Relaxed structures from a DFT study of interstitial C near the interface of SiO2 on the polar faces of 4H-SiC

They can include metastable forms and reference structures, such as a clean host or a free molecule. Learned potentials proposed many of the starting structures, and made any amorphous part.

A periodic cell (C92H8O63Si120, charge -2), relaxed in r2SCAN:
283
Lattice="11.0972 0 0 -0.4268 11.089 0 -0.8096 0.6209 25.9901" pbc="T T T"
C 4.056 4.628 0.493
C 4.927 1.629 0.637
C 3.171 7.622 0.636
C 7.955 1.034 0.737
C 0.968 5.289 0.729
C 6.156 6.854 0.696
C 8.268 9.022 0.691
C 10.847 0.104 0.754
C 1.884 2.376 0.75
C 10.007 3.042 0.778
C 7.027 3.883 0.773
C 9.178 6.058 0.812
C 0.18 8.282 0.798
C 5.302 9.809 0.775
C 2.314 10.553 0.754
Si 3.624 2.893 1.224
Si 2.756 5.846 1.168
Si 6.587 2.169 1.344
Si 5.729 5.123 1.29
Si 7.849 7.316 1.345
Si 4.878 8.077 1.334
Si 1.892 8.812 1.34
Si 7.031 10.313 1.271
Si 1.453 0.656 1.372
Si 0.601 3.565 1.382
Si 8.733 4.308 1.383
Si -0.229 6.578 1.431
Si 9.976 9.494 1.368
Si 4.031 11.037 1.353
Si 9.635 1.355 1.492
C 2.75 5.832 3.121
C 6.589 2.142 3.228
C 3.616 2.889 3.156
C 5.725 5.103 3.19
C 7.874 7.309 3.228
C 4.877 8.065 3.215
C 1.903 8.794 3.227
C 7.032 10.299 3.188
C 4.034 11.028 3.232
C 1.467 0.657 3.253
C 9.598 1.38 3.326
C 0.616 3.598 3.258
C 8.734 4.345 3.256
C -0.224 6.564 3.282
C 9.997 9.514 3.252
Si 3.181 1.167 3.849
Si 5.306 3.375 3.832
Si 2.335 4.115 3.816
Si 7.435 5.582 3.848
Si 4.446 6.332 3.813
Si 1.495 7.058 3.846
Si 6.589 8.561 3.83
Si 6.17 0.417 3.853
Si 0.208 1.884 3.908
Si 8.294 2.619 3.884
Si 10.445 4.833 3.884
Si 9.581 7.794 3.88
Si 3.605 9.298 3.858
Si 0.618 10.015 3.873
Si 8.722 10.742 3.89
C 6.167 0.4 5.747
C 5.309 3.362 5.736
C 2.342 4.106 5.729
C 7.44 5.579 5.74
C 4.451 6.324 5.722
C 1.492 7.056 5.742
C 6.589 8.546 5.731
C 3.182 1.154 5.753
C 0.2 1.879 5.787
C 8.295 2.616 5.765
C 10.441 4.833 5.764
C 9.583 7.79 5.764
C 3.605 9.286 5.753
C 0.619 10.012 5.769
C 8.723 10.738 5.773
Si 1.482 0.652 6.398
Si 9.578 1.38 6.38
Si 6.584 2.123 6.372
Si 3.611 2.875 6.38
Si 0.64 3.614 6.376
Si 8.726 4.346 6.368
Si 5.728 5.094 6.354
Si 2.759 5.827 6.377
Si -0.216 6.563 6.368
Si 7.864 7.311 6.358
Si 4.883 8.051 6.364
Si 1.906 8.783 6.384
Si 10.01 9.516 6.393
Si 7.014 10.262 6.389
Si 4.035 11.009 6.384
C 8.735 4.352 8.247
C 5.729 5.105 8.239
C -0.209 6.576 8.246
C 7.867 7.325 8.235
C 1.482 0.664 8.289
C 9.581 1.386 8.254
C 6.584 2.121 8.256
C 3.616 2.88 8.283
C 0.648 3.622 8.256
C 2.761 5.834 8.277
C 4.889 8.057 8.26
C 1.91 8.79 8.277
C 10.015 9.53 8.279
C 7.018 10.272 8.28
C 4.037 11.016 8.281
Si 10.044 3.103 8.849
Si 6.997 3.853 8.833
Si 9.168 6.11 8.829
Si 7.878 0.913 8.908
Si 4.886 1.647 8.936
Si 1.913 2.396 8.923
Si 4.037 4.604 8.917
Si 1.055 5.342 8.912
Si 6.168 6.826 8.883
Si 3.192 7.559 8.912
Si 0.202 8.296 8.902
Si 8.3 9.041 8.901
Si 5.312 9.779 8.913
Si 2.336 10.518 8.913
Si -0.66 11.261 8.906
C 10.058 3.1 10.709
C 6.995 3.851 10.685
C 9.171 6.122 10.68
C 7.887 0.926 10.815
C 1.915 2.411 10.83
C 4.044 4.61 10.825
C 1.056 5.346 10.828
C 6.177 6.828 10.778
C 3.198 7.567 10.816
C 0.201 8.296 10.793
C 8.303 9.047 10.794
C 5.315 9.784 10.814
C 2.335 10.525 10.802
C -0.66 11.274 10.797
C 4.888 1.652 10.864
Si 8.74 4.358 11.109
Si 1.479 0.675 11.412
Si 9.597 1.43 11.449
Si 6.614 2.165 11.447
Si 5.779 5.093 11.389
Si -0.254 6.567 11.417
Si 7.89 7.302 11.394
Si 1.905 8.799 11.422
Si 10.02 9.542 11.402
Si 7.024 10.284 11.43
Si 3.609 2.901 11.503
Si 0.609 3.622 11.463
Si 2.771 5.845 11.461
Si 4.91 8.056 11.452
Si 4.032 10.999 11.478
C 8.749 4.344 12.833
C 1.487 0.674 13.265
C 5.825 5.076 13.265
C -0.284 6.544 13.328
C 7.907 7.273 13.29
C 1.89 8.795 13.295
C 10.024 9.56 13.27
C 7.023 10.287 13.307
C 9.596 1.46 13.418
C 6.631 2.177 13.374
C 0.573 3.624 13.417
C 2.791 5.859 13.368
C 4.931 8.045 13.378
C 4.035 10.979 13.399
C 3.591 2.916 13.467
Si 7.643 5.441 13.807
Si 8.364 2.879 13.886
Si 10.203 4.795 13.868
Si 4.569 6.295 13.925
Si 1.431 7.077 13.917
Si 9.589 7.831 13.889
Si 6.662 8.536 13.946
Si 0.628 10.043 13.892
Si 8.731 10.789 13.91
Si 6.182 0.434 13.973
Si 3.172 1.139 13.97
Si 0.237 1.867 14
Si 5.36 3.408 13.959
Si 3.583 9.208 14.014
Si 2.255 4.194 14.051
C 8.724 4.403 15.159
H 1.283 7.16 15.366
O 9.486 7.999 15.515
O 0.688 10.199 15.533
O 8.709 10.574 15.531
O 6.085 0.476 15.588
O 2.966 1.014 15.597
O 5.541 3.612 15.586
O 4.821 6.141 15.551
O 6.947 8.612 15.569
O 3.423 8.898 15.617
O 0.445 1.643 15.656
O 1.995 4.481 15.665
Si 1.545 0.523 16.248
H 8.701 4.442 16.245
Si 8.426 9.082 16.15
Si 5.209 4.89 16.527
H 10.399 1.795 17.073
Si 2.427 5.13 17.1
O 2.53 6.738 17.081
Si 3.234 8.213 17.093
Si 6.219 0.774 17.167
O 7.451 1.808 17.358
O 3.894 4.523 17.393
O 4.882 1.537 17.712
O 6.293 5.238 17.661
O 4.697 8.107 17.744
O 8.566 9.182 17.7
O 1.248 11.465 17.837
O 10.035 1.596 17.945
O 6.021 10.439 17.887
O 2.306 9.145 17.995
O 1.515 4.594 18.323
Si 8.624 2.197 18.407
O 8.741 3.82 18.544
Si 5.696 9.02 18.65
O 8.949 6.549 18.714
O -0.59 8.473 18.845
Si 1.492 10.202 18.917
O 6.924 8.092 19.042
Si 8.669 8.162 19.01
Si 4.546 2.229 19.144
O 2.985 2.624 19.32
Si 5.903 5.046 19.267
O 5.469 3.499 19.465
Si 8.71 5.163 19.48
C -0.071 9.514 19.541
Si 1.873 3.734 19.666
H 4.848 5.956 19.702
O 8.218 1.472 19.8
O 4.839 9.492 19.948
O 4.969 1.118 20.23
O 0.51 3.048 20.217
O 7.237 5.227 20.157
O 2.479 10.643 20.177
O 9.823 4.963 20.639
O 8.726 8.742 20.566
Si 4.053 10.717 20.62
O 2.412 4.719 20.871
Si 9.952 9.713 21.007
Si 8.674 1.251 21.329
Si -0.535 3.689 21.298
O 9.305 11.134 21.506
O 9.466 2.61 21.753
O 1.045 6.783 21.785
O 7.321 1.013 22.218
Si 1.639 5.32 22.171
O 4.529 10.666 22.181
O -0.369 9.081 22.314
O 0.405 4.286 22.503
Si 0.156 7.664 22.82
Si 5.608 11.528 23.04
O 9.959 6.75 23.211
O 2.542 5.543 23.499
O 5.192 1.551 23.83
O 8.808 4.447 24.104
O 1.124 7.885 24.114
O 4.088 3.695 24.208
O 9.749 2.022 24.311
O 5.084 5.981 24.309
O 3.927 8.171 24.276
O 6.67 8.239 24.278
O 2.376 10.102 24.328
O 8.699 10.369 24.337
O 6.156 10.647 24.271
O -0.006 11.237 24.337
O 2.605 1.578 24.365
Si 9.58 5.851 24.48
Si 3.675 5.176 24.599
Si 4.058 2.2 24.746
Si 5.317 7.505 24.82
Si 2.434 8.551 24.782
Si 7.303 9.669 24.825
Si 1.493 11.309 24.903
Si 9.624 11.617 24.881
Si 8.783 3.109 25.046
O 7.429 2.136 25.324
O -0.103 5.631 25.294
O 8.548 6.758 25.355
H 0.991 3.01 25.646
H 6.252 4.492 25.668
H -0.648 8.857 25.693
H 4.464 10.441 25.672

A periodic cell (C92H8O63Si120, charge -1, net moment 1 μB), relaxed in r2SCAN:
283
Lattice="11.0972 0 0 -0.4268 11.089 0 -0.8096 0.6209 25.9901" pbc="T T T"
C 4.055 4.623 0.499
C 4.924 1.623 0.642
C 3.169 7.613 0.636
C 7.953 1.024 0.735
C 0.964 5.284 0.726
C 6.152 6.849 0.698
C 8.266 9.015 0.693
C 10.844 0.099 0.756
C 1.88 2.369 0.753
C 10.006 3.033 0.782
C 7.027 3.875 0.772
C 9.177 6.052 0.813
C 0.178 8.276 0.798
C 5.299 9.803 0.775
C 2.313 10.545 0.754
Si 3.62 2.887 1.225
Si 2.748 5.84 1.164
Si 6.588 2.161 1.341
Si 5.732 5.117 1.286
Si 7.848 7.309 1.343
Si 4.874 8.072 1.329
Si 1.891 8.805 1.339
Si 7.028 10.306 1.264
Si 1.453 0.646 1.369
Si 0.598 3.563 1.378
Si 8.732 4.302 1.384
Si -0.231 6.572 1.428
Si 9.975 9.486 1.365
Si 4.028 11.03 1.352
Si 9.628 1.349 1.49
C 2.747 5.83 3.121
C 6.591 2.139 3.229
C 3.616 2.887 3.156
C 5.725 5.099 3.188
C 7.873 7.307 3.228
C 4.877 8.061 3.213
C 1.902 8.793 3.228
C 7.031 10.3 3.186
C 4.032 11.024 3.234
C 1.465 0.656 3.252
C 9.599 1.375 3.325
C 0.615 3.595 3.258
C 8.733 4.344 3.257
C -0.223 6.56 3.283
C 9.996 9.509 3.25
Si 3.182 1.167 3.848
Si 5.306 3.375 3.835
Si 2.338 4.114 3.815
Si 7.436 5.583 3.847
Si 4.446 6.329 3.817
Si 1.495 7.06 3.846
Si 6.59 8.559 3.831
Si 6.168 0.417 3.854
Si 0.208 1.883 3.914
Si 8.296 2.62 3.884
Si 10.443 4.832 3.885
Si 9.58 7.793 3.881
Si 3.604 9.296 3.859
Si 0.616 10.015 3.873
Si 8.724 10.738 3.892
C 6.17 0.408 5.746
C 5.312 3.371 5.736
C 2.343 4.116 5.728
C 7.442 5.586 5.739
C 4.453 6.333 5.722
C 1.494 7.064 5.742
C 6.591 8.556 5.73
C 3.184 1.164 5.751
C 0.201 1.888 5.789
C 8.297 2.622 5.764
C 10.444 4.84 5.764
C 9.586 7.798 5.764
C 3.607 9.295 5.753
C 0.622 10.021 5.768
C 8.725 10.745 5.772
Si 1.482 0.66 6.399
Si 9.58 1.387 6.382
Si 6.586 2.129 6.372
Si 3.613 2.884 6.382
Si 0.641 3.62 6.378
Si 8.728 4.353 6.369
Si 5.73 5.102 6.356
Si 2.763 5.834 6.379
Si -0.215 6.569 6.369
Si 7.866 7.318 6.359
Si 4.885 8.058 6.366
Si 1.908 8.79 6.386
Si 10.011 9.523 6.395
Si 7.016 10.269 6.39
Si 4.037 11.018 6.385
C 8.735 4.354 8.244
C 5.729 5.105 8.238
C -0.209 6.577 8.244
C 7.867 7.327 8.232
C 1.483 0.665 8.287
C 9.581 1.387 8.252
C 6.584 2.122 8.253
C 3.616 2.881 8.28
C 0.648 3.624 8.256
C 2.761 5.835 8.276
C 4.889 8.057 8.258
C 1.91 8.792 8.274
C 10.015 9.53 8.277
C 7.018 10.275 8.279
C 4.037 11.016 8.279
Si 6.997 3.854 8.836
Si 9.167 6.111 8.83
Si 7.878 0.914 8.911
Si 4.886 1.647 8.937
Si 1.913 2.397 8.925
Si 10.043 3.103 8.85
Si 4.036 4.603 8.918
Si 1.055 5.343 8.916
Si 6.169 6.825 8.885
Si 3.191 7.56 8.915
Si 0.201 8.296 8.904
Si 8.3 9.041 8.902
Si 5.311 9.779 8.916
Si 2.336 10.518 8.915
Si -0.66 11.261 8.908
C 10.057 3.096 10.708
C 6.993 3.846 10.684
C 9.17 6.119 10.677
C 7.885 0.922 10.814
C 1.913 2.407 10.829
C 4.042 4.606 10.823
C 1.054 5.343 10.827
C 6.175 6.825 10.776
C 3.197 7.563 10.815
C 0.199 8.293 10.792
C 8.301 9.043 10.793
C 5.313 9.78 10.814
C 2.334 10.521 10.801
C -0.662 11.271 10.796
C 4.886 1.649 10.862
Si 8.739 4.354 11.109
Si 1.478 0.672 11.413
Si 6.614 2.161 11.45
Si 5.778 5.09 11.39
Si -0.255 6.564 11.419
Si 7.889 7.298 11.396
Si 1.904 8.796 11.424
Si 10.019 9.539 11.404
Si 7.023 10.281 11.433
Si 9.594 1.427 11.452
Si 3.607 2.898 11.506
Si 0.609 3.62 11.466
Si 2.77 5.842 11.464
Si 4.909 8.053 11.455
Si 4.031 10.996 11.482
C 8.749 4.343 12.831
C 1.486 0.674 13.264
C 5.825 5.076 13.264
C -0.284 6.544 13.328
C 7.906 7.272 13.288
C 1.89 8.795 13.294
C 10.023 9.56 13.268
C 7.023 10.287 13.306
C 9.595 1.459 13.416
C 6.631 2.176 13.372
C 0.572 3.623 13.416
C 2.791 5.858 13.368
C 4.931 8.044 13.377
C 4.034 10.979 13.399
C 3.591 2.916 13.465
Si 7.642 5.44 13.806
Si 8.364 2.88 13.884
Si 10.202 4.794 13.868
Si 4.569 6.294 13.929
Si 1.431 7.077 13.92
Si 9.588 7.83 13.891
Si 6.662 8.536 13.949
Si 0.627 10.043 13.893
Si 8.73 10.788 13.912
Si 6.182 0.433 13.976
Si 3.171 1.139 13.972
Si 0.237 1.866 14.003
Si 5.36 3.408 13.962
Si 3.583 9.207 14.018
Si 2.254 4.194 14.054
C 8.722 4.403 15.157
H 1.282 7.161 15.368
O 9.486 7.999 15.514
O 0.687 10.2 15.532
O 8.709 10.573 15.531
O 6.085 0.478 15.588
O 2.964 1.013 15.597
O 5.544 3.612 15.585
O 4.825 6.14 15.551
O 6.949 8.611 15.568
O 3.422 8.895 15.617
O 0.445 1.643 15.656
O 1.99 4.481 15.664
Si 1.544 0.523 16.249
H 8.699 4.442 16.244
Si 8.427 9.081 16.154
Si 5.21 4.888 16.531
H 10.399 1.788 17.087
Si 2.425 5.127 17.103
O 2.531 6.735 17.077
Si 3.235 8.209 17.096
Si 6.221 0.772 17.17
O 7.453 1.807 17.358
O 3.892 4.517 17.388
O 4.883 1.531 17.717
O 6.293 5.236 17.663
O 4.696 8.106 17.746
O 8.573 9.182 17.701
O 1.243 11.464 17.838
O 6.027 10.434 17.882
O 10.033 1.585 17.958
O 2.301 9.141 17.994
O 1.515 4.59 18.326
Si 8.623 2.196 18.41
O 8.746 3.818 18.543
Si 5.702 9.017 18.649
O 8.954 6.548 18.715
O -0.585 8.469 18.863
Si 1.497 10.204 18.914
O 6.93 8.086 19.037
Si 8.676 8.161 19.011
Si 4.548 2.227 19.148
O 2.985 2.619 19.322
Si 5.905 5.045 19.271
O 5.469 3.497 19.466
Si 8.713 5.162 19.479
C -0.076 9.527 19.541
Si 1.873 3.728 19.667
H 4.849 5.955 19.705
O 8.211 1.474 19.805
O 4.85 9.492 19.95
O 4.968 1.118 20.238
O 0.511 3.043 20.222
O 7.24 5.224 20.159
O 2.484 10.632 20.176
O 9.825 4.963 20.641
O 8.717 8.75 20.568
Si 4.057 10.713 20.619
O 2.412 4.714 20.874
Si 9.942 9.718 21.01
Si 8.67 1.256 21.332
Si -0.536 3.687 21.298
O 9.302 11.138 21.515
O 9.463 2.613 21.761
O 1.047 6.781 21.788
O 7.321 1.014 22.229
Si 1.637 5.315 22.169
O 4.526 10.661 22.185
O -0.368 9.079 22.308
O 0.401 4.286 22.508
Si 0.152 7.661 22.814
Si 5.607 11.522 23.038
O 9.955 6.748 23.212
O 2.538 5.541 23.503
O 5.194 1.541 23.843
O 8.798 4.444 24.114
O 1.114 7.883 24.118
O 4.083 3.689 24.218
O 9.755 2.018 24.315
O 5.085 5.97 24.319
O 3.924 8.158 24.277
O 6.671 8.228 24.285
O 2.38 10.094 24.334
O 8.701 10.36 24.345
O 6.154 10.638 24.274
O -0.007 11.226 24.341
O 2.602 1.572 24.373
Si 9.578 5.847 24.476
Si 3.671 5.172 24.595
Si 4.057 2.192 24.745
Si 5.316 7.497 24.818
Si 2.43 8.541 24.776
Si 7.301 9.662 24.822
Si 1.492 11.3 24.899
Si 9.624 11.611 24.877
Si 8.784 3.102 25.043
O 7.433 2.123 25.328
O -0.107 5.62 25.295
O 8.55 6.753 25.359
H 0.987 3.002 25.648
H 6.25 4.485 25.668
H -0.648 8.85 25.693
H 4.462 10.435 25.672

A periodic cell (C92H8O63Si120, charge +1, net moment 1 μB), relaxed in r2SCAN:
283
Lattice="11.0972 0 0 -0.4268 11.089 0 -0.8096 0.6209 25.9901" pbc="T T T"
C 4.053 4.629 0.512
C 3.17 7.639 0.629
C 10.833 0.124 0.746
C 7.933 1.052 0.728
C 4.877 1.656 0.727
C 0.968 5.304 0.724
C 6.145 6.866 0.7
C 8.26 9.043 0.666
C 1.866 2.394 0.776
C 10 3.055 0.768
C 7.018 3.894 0.774
C 9.177 6.073 0.793
C 0.174 8.294 0.791
C 5.292 9.828 0.773
C 2.295 10.564 0.758
Si 2.748 5.86 1.168
Si 3.592 2.916 1.288
Si 5.729 5.134 1.302
Si 7.846 7.33 1.333
Si 4.873 8.096 1.338
Si 1.883 8.823 1.344
Si 7.019 10.331 1.263
Si 1.442 0.672 1.383
Si 6.573 2.186 1.361
Si 0.588 3.587 1.389
Si 8.725 4.324 1.378
Si -0.234 6.59 1.425
Si 9.971 9.506 1.362
Si 4.01 11.042 1.382
Si 9.611 1.373 1.488
C 2.743 5.85 3.12
C 6.583 2.158 3.239
C 3.601 2.912 3.19
C 8.727 4.363 3.25
C 5.72 5.117 3.195
C 7.87 7.327 3.216
C 4.872 8.079 3.215
C 1.896 8.81 3.228
C 9.99 9.528 3.242
C 7.025 10.318 3.18
C 4.021 11.036 3.249
C 1.455 0.674 3.257
C 9.591 1.395 3.32
C 0.605 3.617 3.262
C -0.229 6.577 3.277
Si 2.325 4.138 3.832
Si 7.432 5.602 3.847
Si 4.441 6.347 3.823
Si 1.488 7.078 3.847
Si 6.586 8.577 3.83
Si 6.162 0.433 3.86
Si 3.171 1.183 3.865
Si 0.198 1.903 3.918
Si 8.289 2.64 3.887
Si 5.3 3.394 3.851
Si 10.434 4.852 3.888
Si 9.575 7.811 3.878
Si 3.597 9.309 3.869
Si 0.609 10.031 3.875
Si 8.718 10.757 3.89
C 6.165 0.422 5.749
C 5.308 3.387 5.745
C 2.334 4.134 5.736
C 7.438 5.602 5.737
C 4.449 6.348 5.724
C 1.488 7.079 5.741
C 6.587 8.571 5.728
C 3.177 1.178 5.761
C 0.195 1.904 5.79
C 8.293 2.639 5.765
C 10.436 4.857 5.764
C 9.581 7.814 5.759
C 3.602 9.307 5.759
C 0.616 10.035 5.768
C 8.72 10.761 5.769
Si 1.475 0.674 6.402
Si 9.574 1.402 6.383
Si 6.582 2.143 6.375
Si 3.606 2.9 6.386
Si 0.633 3.636 6.381
Si 8.723 4.368 6.37
Si 5.726 5.117 6.358
Si 2.757 5.851 6.381
Si -0.221 6.585 6.367
Si 7.862 7.333 6.356
Si 4.882 8.072 6.367
Si 1.902 8.803 6.386
Si 10.006 9.538 6.393
Si 7.012 10.283 6.39
Si 4.032 11.031 6.388
C 8.73 4.365 8.246
C 5.726 5.118 8.24
C -0.213 6.589 8.242
C 7.864 7.339 8.231
C 1.477 0.677 8.29
C 9.576 1.398 8.254
C 6.581 2.134 8.256
C 3.611 2.893 8.284
C 0.642 3.636 8.258
C 2.759 5.849 8.277
C 4.888 8.07 8.261
C 1.906 8.804 8.275
C 10.011 9.542 8.277
C 7.015 10.286 8.28
C 4.034 11.028 8.283
Si 10.039 3.114 8.849
Si 6.993 3.865 8.835
Si 9.163 6.122 8.825
Si 7.874 0.924 8.911
Si 4.882 1.66 8.934
Si 1.908 2.408 8.923
Si 4.034 4.616 8.915
Si 1.052 5.354 8.909
Si 6.167 6.837 8.882
Si 3.189 7.573 8.911
Si 0.197 8.308 8.898
Si 8.297 9.052 8.898
Si 5.31 9.791 8.915
Si 2.331 10.531 8.912
Si -0.665 11.273 8.906
C 10.054 3.102 10.71
C 6.989 3.854 10.687
C 9.167 6.127 10.675
C 7.881 0.929 10.82
C 1.909 2.416 10.831
C 4.041 4.615 10.824
C 1.055 5.351 10.821
C 6.175 6.832 10.777
C 3.197 7.574 10.816
C 0.196 8.302 10.789
C 8.3 9.051 10.793
C 5.314 9.791 10.819
C 2.33 10.532 10.801
C -0.665 11.281 10.799
C 4.883 1.659 10.863
Si 8.736 4.362 11.102
Si 1.475 0.682 11.412
Si 9.589 1.433 11.448
Si 6.61 2.17 11.445
Si 5.776 5.098 11.386
Si -0.253 6.569 11.4
Si 7.888 7.305 11.387
Si 4.912 8.062 11.445
Si 1.901 8.805 11.411
Si 10.016 9.549 11.395
Si 7.026 10.285 11.432
Si 3.602 2.906 11.499
Si 0.606 3.63 11.457
Si 2.768 5.851 11.453
Si 4.026 11.008 11.469
C 8.745 4.347 12.826
C 1.48 0.683 13.274
C 5.822 5.083 13.27
C -0.276 6.543 13.308
C 7.91 7.277 13.288
C 1.889 8.802 13.287
C 10.022 9.564 13.268
C 7.031 10.285 13.322
C 9.587 1.462 13.425
C 6.626 2.18 13.382
C 0.57 3.635 13.416
C 2.791 5.865 13.364
C 4.938 8.052 13.378
C 4.03 10.99 13.395
C 3.586 2.923 13.47
Si 7.642 5.445 13.799
Si 8.362 2.887 13.881
Si 10.2 4.801 13.856
Si 4.564 6.303 13.915
Si 1.432 7.081 13.9
Si 9.603 7.821 13.854
Si 0.626 10.046 13.879
Si 8.738 10.791 13.924
Si 6.182 0.43 13.951
Si 3.167 1.148 13.972
Si 0.222 1.884 13.996
Si 5.353 3.413 13.954
Si 2.252 4.202 14.044
Si 6.671 8.533 13.953
Si 3.586 9.217 13.98
C 8.719 4.417 15.148
H 1.283 7.166 15.351
O 9.54 7.961 15.492
O 0.676 10.201 15.533
O 6.086 0.413 15.577
O 2.952 1.019 15.615
O 5.518 3.616 15.592
O 4.802 6.166 15.557
O 6.988 8.583 15.596
O 3.435 8.905 15.591
O 8.741 10.542 15.565
O 0.406 1.669 15.657
O 2.006 4.498 15.67
Si 8.486 9.031 16.116
Si 1.497 0.556 16.188
H 8.701 4.454 16.232
Si 5.195 4.905 16.51
Si 3.231 8.217 17.036
Si 6.277 0.761 17.117
Si 2.418 5.152 17.098
O 2.49 6.773 17.121
O 7.594 1.714 17.249
O 3.895 4.58 17.421
O 6.3 5.227 17.649
O 4.994 1.579 17.692
O 4.683 8.125 17.737
O 8.73 8.999 17.7
O 1.099 11.507 17.819
O 2.36 9.232 17.938
O 6.078 10.45 17.921
H -0.407 1.347 18.245
O 1.512 4.611 18.336
O 8.925 3.744 18.391
Si 8.55 2.167 18.451
O 8.9 6.465 18.515
O 9.829 1.196 18.646
Si 5.593 9.081 18.653
Si 1.578 10.296 18.818
Si 8.388 7.96 18.873
Si 4.537 2.251 19.093
O 6.811 8.129 19.146
O 2.943 2.539 19.171
Si 5.912 5.047 19.248
Si 8.778 5.072 19.333
O 0.228 9.617 19.399
O 5.349 3.563 19.503
Si 1.881 3.665 19.612
H 4.986 6.056 19.749
O 7.677 1.889 19.815
O 4.773 9.54 19.961
O 0.492 2.98 20.145
O 7.329 5.096 20.05
O 2.442 10.707 20.138
O 4.936 1.156 20.202
O 9.158 8.397 20.237
O 9.907 4.978 20.487
Si -0.71 9.327 20.637
Si 4.004 10.785 20.626
O 2.475 4.521 20.882
C 9.627 11.011 21.095
Si -0.528 3.689 21.208
Si 8.118 1.745 21.33
O 8.449 11.229 21.304
O 9.354 2.699 21.658
O 1.155 6.602 21.757
O -0.033 8.895 22.007
Si 1.708 5.134 22.176
O 4.427 10.752 22.186
O 6.93 1.484 22.338
O 0.392 4.182 22.451
Si 0.311 7.514 22.787
Si 5.448 11.579 23.135
O 10.029 6.752 23.186
O 2.538 5.36 23.531
O 8.832 4.455 24.083
O 1.223 7.852 24.063
O 6.279 10.613 24.071
O 5.034 1.313 24.174
O 9.698 2.006 24.258
O 4.228 3.664 24.269
O 5.049 6.008 24.298
O 6.689 8.216 24.288
O 3.966 8.25 24.268
O 2.345 10.142 24.32
O 8.751 10.336 24.309
O -0.024 11.247 24.302
O 2.501 1.671 24.426
Si 9.604 5.86 24.473
Si 3.705 5.129 24.638
Si 5.315 7.519 24.83
Si 2.471 8.595 24.785
Si 7.337 9.65 24.797
Si 3.96 2.223 24.887
Si 1.46 11.342 24.914
Si 9.616 11.625 24.882
Si 8.777 3.117 25.038
O 7.414 2.15 25.315
O -0.082 5.647 25.282
O 8.572 6.771 25.333
H 0.991 3.038 25.672
H 6.238 4.494 25.67
H -0.649 8.867 25.685
H 4.443 10.468 25.67
